Relaxed point defects in Ac3BiS3 (R3c)

Each is one defect in a periodic cell, named by the atoms that it adds and removes. Nearby atoms may have rearranged, and its site needn't be the most stable one. Unless it was free, the lattice is the bulk crystal's, which may come from another functional.

One S vacancy (Ac30Bi10S29), relaxed in r2SCAN+rVV10:
69
Lattice="-12.9958 0 0 19.4936 11.2547 0 -6.4979 3.7516 -13.9193" pbc="T T T"
Ac -5.71 8.787 -13.22
Ac 3.898 11.838 -13.222
Ac 8.246 13.198 -13.206
S -10.684 5.029 -12.908
S -3.298 6.768 -12.883
S 0.985 10.716 -12.902
Bi -6.333 3.701 -12.565
Ac -13.794 5.045 -11.813
Ac 2.554 8.052 -11.819
Ac -1.774 9.438 -11.833
S -7.492 6.961 -11.524
S 10.697 12.537 -11.514
Bi 6.469 11.27 -11.218
Ac -9.015 4.295 -10.455
Ac -4.759 5.756 -10.408
Ac 0.779 12.444 -10.403
S -11.993 3.232 -10.129
S -4.21 8.822 -10.109
S 3.205 10.483 -10.104
Bi -0.005 7.52 -9.811
Ac 5.687 8.773 -9.047
Ac 9.039 11.82 -9.045
Ac 4.712 13.172 -9.045
S -2.305 4.979 -8.791
S 3.293 6.727 -8.73
S -1.013 10.721 -8.694
Bi -6.474 3.74 -8.437
Ac 0.793 5.006 -7.667
Ac -2.557 8.066 -7.645
Ac 1.763 9.433 -7.64
S -9.778 3 -7.336
S -5.499 6.984 -7.34
S 2.286 12.518 -7.313
Bi 6.479 11.265 -7.041
Ac -3.936 4.316 -6.275
Ac -8.254 5.675 -6.269
Ac 12.205 12.515 -6.243
S -1.003 3.238 -5.932
S 4.2 8.772 -5.933
S 9.771 10.501 -5.946
Bi -0.002 7.493 -5.644
Ac -11.239 1.943 -4.88
Ac 7.284 8.763 -4.866
Ac 3.93 11.823 -4.853
S 2.303 5.031 -4.552
S -3.296 6.748 -4.55
S 13.991 10.722 -4.526
Bi -6.473 3.755 -4.25
Ac -0.802 5.01 -3.467
Ac 2.547 8.065 -3.463
Ac 11.225 9.434 -3.487
S -8.767 1.282 -3.199
S -3.195 2.985 -3.104
S 5.503 6.981 -3.143
Bi 6.496 11.265 -2.873
Ac -5.699 1.253 -2.061
Ac 3.96 4.337 -2.093
Ac -4.729 5.687 -2.075
S 1.009 3.246 -1.767
S 8.783 8.789 -1.787
S 16.214 10.501 -1.746
Bi -0.026 7.523 -1.46
Ac -10.429 0.631 -0.76
Ac 5.712 8.781 -0.681
Ac -1.713 1.909 -0.649
S -2.297 5.038 -0.352
S 3.282 6.762 -0.377
S 11.93 10.733 -0.304
Bi -6.5 3.751 -0.073
